Relaxed crystal structures

MgHg3S4 (P-43m), relaxed in HSEsol:
{"group": "P-43m", "cell": {"a": 5.795}, "sites": [["Mg", "1a", 0, 0, 0], ["Hg", "3c", 0, 0.5, 0.5], ["S", "4e", 0.2437, 0.2437, 0.2437]]}

Mg8Hg23BeS32 (P-42m), relaxed in HSEsol:
{"group": "P-42m", "cell": {"a": 11.529, "c": 11.506}, "sites": [["Be", "1a", 0, 0, 0], ["Hg", "1b", 0.5, 0.5, 0.5], ["Hg", "1c", 0, 0, 0.5], ["Hg", "1d", 0.5, 0.5, 0], ["Hg", "2e", 0.5, 0, 0], ["Hg", "2f", 0.5, 0, 0.5], ["Hg", "8o", 0.2427, 0.0016, 0.2425], ["Hg", "8o", 0.2496, 0.4997, 0.2498], ["Mg", "4n", 0.2439, 0.2439, 0.0009], ["Mg", "4n", 0.2488, 0.2488, 0.4987], ["S", "4n", 0.1102, 0.1102, 0.1034], ["S", "4n", 0.1277, 0.1277, 0.6227], ["S", "4n", 0.6309, 0.6309, 0.1201], ["S", "4n", 0.6289, 0.6289, 0.6214], ["S", "8o", 0.6288, 0.1282, 0.1211], ["S", "8o", 0.6314, 0.1254, 0.6254]]}

LiMg7Hg23BS32 (Cm), relaxed in HSEsol:
{"group": "Cm", "cell": {"a": 16.286, "b": 16.256, "c": 11.446, "beta": 90.06}, "sites": [["B", "2a", -0.0012, 0, 0.0021], ["Li", "2a", 0.2407, 0, 0.0058], ["Mg", "2a", 0.759, 0, -0.0003], ["Mg", "4b", 0.0003, 0.2408, 1.0004], ["Mg", "2a", 0.2487, 0, 0.4954], ["Mg", "2a", 0.751, 0, 0.4978], ["Mg", "4b", 0.0002, 0.2487, 0.5039], ["Hg", "2a", 0.4979, 0, 0.5006], ["Hg", "2a", -0.0024, 0, 0.499], ["Hg", "2a", 0.5, 0, 0.0029], ["Hg", "4b", 0.2493, 0.2481, -0.0045], ["Hg", "4b", 0.2505, 0.2487, 0.4993], ["Hg", "4b", 0.1205, 0.1199, 0.2376], ["Hg", "4b", 0.88, 0.1242, 0.2428], ["Hg", "4b", 0.1302, 0.119, 0.7585], ["Hg", "4b", 0.8796, 0.1214, 0.7595], ["Hg", "4b", 0.3763, 0.1215, 0.2456], ["Hg", "4b", 0.6247, 0.1245, 0.2506], ["Hg", "4b", 0.1244, 0.3749, 0.7497], ["Hg", "4b", 0.8732, 0.3754, 0.7554], ["S", "2a", 0.0987, 0, 0.0947], ["S", "2a", 0.8982, 0, 0.0974], ["S", "4b", 0.001, 0.1, 0.9035], ["S", "2a", 0.1267, 0, 0.6194], ["S", "2a", 0.8718, 0, 0.6232], ["S", "4b", 0.0009, 0.128, 0.3781], ["S", "2a", 0.634, 0, 0.1194], ["S", "2a", 0.3686, 0, 0.1153], ["S", "4b", 0.001, 0.6329, 0.8811], ["S", "2a", 0.6287, 0, 0.6202], ["S", "2a", 0.3698, 0, 0.6219], ["S", "4b", -0.0001, 0.6296, 0.3794], ["S", "4b", 0.3783, 0.2501, 0.119], ["S", "4b", 0.6219, 0.2497, 0.1202], ["S", "4b", 0.2505, 0.3789, 0.8791], ["S", "4b", 0.7512, 0.3826, 0.8859], ["S", "4b", 0.3787, 0.2533, 0.6282], ["S", "4b", 0.6222, 0.2546, 0.6273], ["S", "4b", 0.2543, 0.3784, 0.3732], ["S", "4b", 0.7463, 0.3785, 0.3699]]}

NaMg7Hg23BS32 (Cm), relaxed in HSEsol:
{"group": "Cm", "cell": {"a": 16.297, "b": 16.297, "c": 11.528, "beta": 90}, "sites": [["B", "2a", -0.0009, 0, 0.001], ["Na", "2a", 0.2494, 0, 0.4972], ["Mg", "2a", 0.2403, 0, -0.0006], ["Mg", "2a", 0.7595, 0, -0.0001], ["Mg", "4b", 0.0003, 0.2393, 0.999], ["Mg", "2a", 0.7506, 0, 0.4969], ["Mg", "4b", -0.0002, 0.2492, 0.5029], ["Hg", "2a", 0.4987, 0, 0.5025], ["Hg", "2a", 0.9955, 0, 0.4998], ["Hg", "2a", 0.5004, 0, -0.0002], ["Hg", "4b", 0.2485, 0.251, 0.0011], ["Hg", "4b", 0.2507, 0.2503, 0.4974], ["Hg", "4b", 0.1208, 0.1246, 0.2424], ["Hg", "4b", 0.8792, 0.1243, 0.2421], ["Hg", "4b", 0.1268, 0.1201, 0.7536], ["Hg", "4b", 0.8793, 0.1205, 0.7592], ["Hg", "4b", 0.3748, 0.1251, 0.2475], ["Hg", "4b", 0.6245, 0.1235, 0.2504], ["Hg", "4b", 0.1249, 0.3759, 0.7502], ["Hg", "4b", 0.8788, 0.3748, 0.7529], ["S", "2a", 0.0992, 0, 0.0977], ["S", "2a", 0.8994, 0, 0.0977], ["S", "4b", 0.0004, 0.0997, 0.9046], ["S", "2a", 0.1176, 0, 0.6271], ["S", "2a", 0.8693, 0, 0.6237], ["S", "4b", -0.0007, 0.1278, 0.3778], ["S", "2a", 0.6333, 0, 0.1181], ["S", "2a", 0.3678, 0, 0.1169], ["S", "4b", 0.0026, 0.6338, 0.884], ["S", "2a", 0.6301, 0, 0.621], ["S", "2a", 0.3782, 0, 0.6324], ["S", "4b", -0.0003, 0.6287, 0.3782], ["S", "4b", 0.379, 0.251, 0.1168], ["S", "4b", 0.62, 0.2482, 0.1191], ["S", "4b", 0.2507, 0.379, 0.8797], ["S", "4b", 0.7505, 0.3776, 0.881], ["S", "4b", 0.3783, 0.2544, 0.6285], ["S", "4b", 0.622, 0.2524, 0.6267], ["S", "4b", 0.254, 0.3803, 0.3713], ["S", "4b", 0.7466, 0.3702, 0.3635]]}

Mg8Hg23BPS31 (Cm), relaxed in HSEsol:
{"group": "Cm", "cell": {"a": 16.251, "b": 16.3, "c": 11.478, "beta": 90.08}, "sites": [["B", "2a", -0.0007, 0, -0.0002], ["P", "2a", 0.1053, 0, 0.0859], ["Mg", "2a", 0.2463, 0, -0.0058], ["Mg", "2a", 0.7599, 0, -0.0002], ["Mg", "4b", 0.0002, 0.2415, 1.0013], ["Mg", "2a", 0.248, 0, 0.4951], ["Mg", "2a", 0.7512, 0, 0.4978], ["Mg", "4b", 0.0006, 0.2494, 0.5031], ["Hg", "2a", 0.4983, 0, 0.5], ["Hg", "2a", -0.0013, 0, 0.4946], ["Hg", "2a", 0.5015, 0, 0.0015], ["Hg", "4b", 0.2454, 0.2505, 0.0039], ["Hg", "4b", 0.2482, 0.2491, 0.4975], ["Hg", "4b", 0.1185, 0.1101, 0.2272], ["Hg", "4b", 0.8827, 0.1243, 0.2444], ["Hg", "4b", 0.1237, 0.1191, 0.7586], ["Hg", "4b", 0.8777, 0.1211, 0.7568], ["Hg", "4b", 0.3717, 0.1247, 0.2513], ["Hg", "4b", 0.6249, 0.1233, 0.2517], ["Hg", "4b", 0.125, 0.3755, 0.751], ["Hg", "4b", 0.8771, 0.3735, 0.7481], ["S", "2a", 0.8993, 0, 0.0974], ["S", "4b", -0.0011, 0.1009, 0.9021], ["S", "2a", 0.1266, 0, 0.621], ["S", "2a", 0.8727, 0, 0.6216], ["S", "4b", 0.0032, 0.1294, 0.3789], ["S", "2a", 0.6341, 0, 0.119], ["S", "2a", 0.3697, 0, 0.1195], ["S", "4b", 0.0004, 0.6325, 0.8815], ["S", "2a", 0.6286, 0, 0.621], ["S", "2a", 0.3696, 0, 0.6218], ["S", "4b", -0.0011, 0.6288, 0.3791], ["S", "4b", 0.3775, 0.2499, 0.1196], ["S", "4b", 0.6195, 0.2485, 0.1251], ["S", "4b", 0.2506, 0.3785, 0.8803], ["S", "4b", 0.752, 0.376, 0.8781], ["S", "4b", 0.378, 0.2545, 0.6251], ["S", "4b", 0.6215, 0.2537, 0.6291], ["S", "4b", 0.2549, 0.379, 0.3732], ["S", "4b", 0.7427, 0.3778, 0.3716]]}

CuMg7Hg23BS32 (Cm), relaxed in HSEsol:
{"group": "Cm", "cell": {"a": 16.191, "b": 16.25, "c": 11.477, "beta": 90.03}, "sites": [["B", "2a", 0.0025, 0, 0.0005], ["Cu", "2a", 0.2375, 0, -0.0001], ["Mg", "2a", 0.76, 0, 0.0026], ["Mg", "4b", 0.0005, 0.2406, 0.0007], ["Mg", "2a", 0.2489, 0, 0.4969], ["Mg", "2a", 0.7514, 0, 0.4978], ["Mg", "4b", -0.0004, 0.2493, 0.5035], ["Hg", "2a", 0.5006, 0, 0.5009], ["Hg", "2a", 1.002, 0, 0.499], ["Hg", "2a", 0.4942, 0, 0.0043], ["Hg", "4b", 0.2518, 0.2462, 0.9958], ["Hg", "4b", 0.2502, 0.2488, 0.499], ["Hg", "4b", 0.121, 0.1193, 0.2362], ["Hg", "4b", 0.8798, 0.1241, 0.244], ["Hg", "4b", 0.1266, 0.1213, 0.7597], ["Hg", "4b", 0.8777, 0.1204, 0.7585], ["Hg", "4b", 0.375, 0.1194, 0.2457], ["Hg", "4b", 0.624, 0.1248, 0.2481], ["Hg", "4b", 0.1234, 0.3753, 0.7534], ["Hg", "4b", 0.8712, 0.376, 0.7547], ["S", "2a", 0.1053, 0, 0.0914], ["S", "2a", 0.9019, 0, 0.0984], ["S", "4b", 0.0016, 0.1002, 0.903], ["S", "2a", 0.128, 0, 0.6229], ["S", "2a", 0.8734, 0, 0.6216], ["S", "4b", 0.0017, 0.1283, 0.3784], ["S", "2a", 0.6313, 0, 0.1178], ["S", "2a", 0.3585, 0, 0.1121], ["S", "4b", -0.0011, 0.6327, 0.8827], ["S", "2a", 0.6298, 0, 0.6229], ["S", "2a", 0.3709, 0, 0.6219], ["S", "4b", -0.0009, 0.629, 0.3787], ["S", "4b", 0.3791, 0.2495, 0.1212], ["S", "4b", 0.6227, 0.2501, 0.1197], ["S", "4b", 0.2506, 0.3788, 0.882], ["S", "4b", 0.7497, 0.3853, 0.8878], ["S", "4b", 0.3781, 0.2532, 0.6292], ["S", "4b", 0.6215, 0.253, 0.6283], ["S", "4b", 0.2534, 0.3787, 0.373], ["S", "4b", 0.7455, 0.3786, 0.3719]]}

AgMg7Hg23BS32 (Cm), relaxed in HSEsol:
{"group": "Cm", "cell": {"a": 16.284, "b": 16.297, "c": 11.475, "beta": 89.98}, "sites": [["B", "2a", 0.9991, 0, 0.0017], ["Ag", "2a", 0.2365, 0, 0.0076], ["Mg", "2a", 0.7589, 0, -0.0003], ["Mg", "4b", 0.0006, 0.2409, -0.0001], ["Mg", "2a", 0.2485, 0, 0.4965], ["Mg", "2a", 0.7513, 0, 0.4976], ["Mg", "4b", -0.0003, 0.2486, 0.503], ["Hg", "2a", 0.4999, 0, 0.4999], ["Hg", "2a", 0.9994, 0, 0.4991], ["Hg", "2a", 0.4993, 0, 0.0025], ["Hg", "4b", 0.2518, 0.251, 0.9967], ["Hg", "4b", 0.2498, 0.2494, 0.4993], ["Hg", "4b", 0.1205, 0.1222, 0.2385], ["Hg", "4b", 0.8799, 0.1234, 0.2431], ["Hg", "4b", 0.1273, 0.1205, 0.758], ["Hg", "4b", 0.8802, 0.1204, 0.7594], ["Hg", "4b", 0.3763, 0.1223, 0.2488], ["Hg", "4b", 0.6247, 0.1245, 0.2491], ["Hg", "4b", 0.1239, 0.3752, 0.7506], ["Hg", "4b", 0.874, 0.3746, 0.7507], ["S", "2a", 0.0964, 0, 0.0999], ["S", "2a", 0.898, 0, 0.0966], ["S", "4b", 0.0021, 0.1, 0.9029], ["S", "2a", 0.1263, 0, 0.6211], ["S", "2a", 0.8724, 0, 0.6222], ["S", "4b", 0.0004, 0.1279, 0.3784], ["S", "2a", 0.6338, 0, 0.119], ["S", "2a", 0.3704, 0, 0.1206], ["S", "4b", 0.0002, 0.6326, 0.881], ["S", "2a", 0.6293, 0, 0.621], ["S", "2a", 0.3707, 0, 0.6209], ["S", "4b", 0.0008, 0.6297, 0.38], ["S", "4b", 0.3792, 0.2502, 0.1206], ["S", "4b", 0.6227, 0.2493, 0.119], ["S", "4b", 0.2508, 0.3802, 0.8779], ["S", "4b", 0.7517, 0.3767, 0.8809], ["S", "4b", 0.3785, 0.2549, 0.627], ["S", "4b", 0.6212, 0.2531, 0.6264], ["S", "4b", 0.254, 0.3787, 0.3727], ["S", "4b", 0.7458, 0.3783, 0.3714]]}

LiMg7Hg23BS32 (P1), relaxed in HSEsol:
{"group": "P1", "cell": {"a": 11.469, "b": 11.49, "c": 11.497, "alpha": 90.15, "beta": 90.06, "gamma": 90.03}, "sites": [["B", "1a", -0.0018, -0.0008, 0.001], ["Li", "1a", -0.0048, 0.2394, 0.755], ["Mg", "1a", 0.7587, 0.7588, -0.0017], ["Mg", "1a", 0.2402, 0.7594, -0.0013], ["Mg", "1a", 0.7611, 0.2399, 0.0004], ["Mg", "1a", 0.2481, 0.2478, 0.4987], ["Mg", "1a", 0.7515, 0.7522, 0.4978], ["Mg", "1a", 0.2485, 0.7521, 0.5022], ["Mg", "1a", 0.7518, 0.2511, 0.5021], ["Hg", "1a", 0.2369, 0.2468, 0.9882], ["Hg", "1a", 0.5009, 0.5002, 0.502], ["Hg", "1a", 0.0061, 0.007, 0.5056], ["Hg", "1a", 0.5019, 0.5006, -0.0025], ["Hg", "1a", 0.5037, -0.0044, 0.0004], ["Hg", "1a", 0.0033, 0.4987, -0.0052], ["Hg", "1a", 0.5011, 0, 0.5025], ["Hg", "1a", -0.0028, 0.4957, 0.5041], ["Hg", "1a", 0.2426, -0.0028, 0.242], ["Hg", "1a", -0.004, 0.2445, 0.243], ["Hg", "1a", 0.7572, 0.0023, 0.2429], ["Hg", "1a", 0.0018, 0.7558, 0.2439], ["Hg", "1a", 0.2363, 0.0096, 0.7514], ["Hg", "1a", 0.7659, 0.0038, 0.7631], ["Hg", "1a", -0.0043, 0.7564, 0.7557], ["Hg", "1a", 0.2497, 0.4999, 0.2496], ["Hg", "1a", 0.4973, 0.2502, 0.2493], ["Hg", "1a", 0.7499, 0.501, 0.2499], ["Hg", "1a", 0.5003, 0.7478, 0.2502], ["Hg", "1a", 0.2455, 0.4973, 0.752], ["Hg", "1a", 0.5028, 0.2502, 0.7496], ["Hg", "1a", 0.7552, 0.4938, 0.7443], ["Hg", "1a", 0.4976, 0.749, 0.7493], ["S", "1a", 0.098, 0.0978, 0.0998], ["S", "1a", 0.8987, 0.8975, 0.0976], ["S", "1a", 0.0997, 0.9001, 0.9033], ["S", "1a", 0.9048, 0.1032, 0.9053], ["S", "1a", 0.1215, 0.1404, 0.6274], ["S", "1a", 0.8731, 0.8754, 0.6205], ["S", "1a", 0.1263, 0.8736, 0.3795], ["S", "1a", 0.8725, 0.127, 0.3787], ["S", "1a", 0.6334, 0.6336, 0.1183], ["S", "1a", 0.3692, 0.3704, 0.1187], ["S", "1a", 0.6349, 0.3673, 0.8811], ["S", "1a", 0.3661, 0.6317, 0.8801], ["S", "1a", 0.6306, 0.6296, 0.6223], ["S", "1a", 0.3718, 0.3708, 0.622], ["S", "1a", 0.6283, 0.3713, 0.3776], ["S", "1a", 0.371, 0.6292, 0.3796], ["S", "1a", 0.6288, 0.1286, 0.1203], ["S", "1a", 0.3715, 0.8705, 0.1201], ["S", "1a", 0.1279, 0.6288, 0.1192], ["S", "1a", 0.8723, 0.3733, 0.1195], ["S", "1a", 0.1129, 0.3683, 0.864], ["S", "1a", 0.8702, 0.6286, 0.8783], ["S", "1a", 0.3766, 0.122, 0.8763], ["S", "1a", 0.6313, 0.8713, 0.8759], ["S", "1a", 0.636, 0.1237, 0.6276], ["S", "1a", 0.3661, 0.8766, 0.6276], ["S", "1a", 0.1247, 0.6334, 0.6259], ["S", "1a", 0.8792, 0.3621, 0.6273], ["S", "1a", 0.1256, 0.3678, 0.3722], ["S", "1a", 0.8758, 0.6321, 0.374], ["S", "1a", 0.3678, 0.1237, 0.3732], ["S", "1a", 0.6322, 0.8753, 0.3725]]}
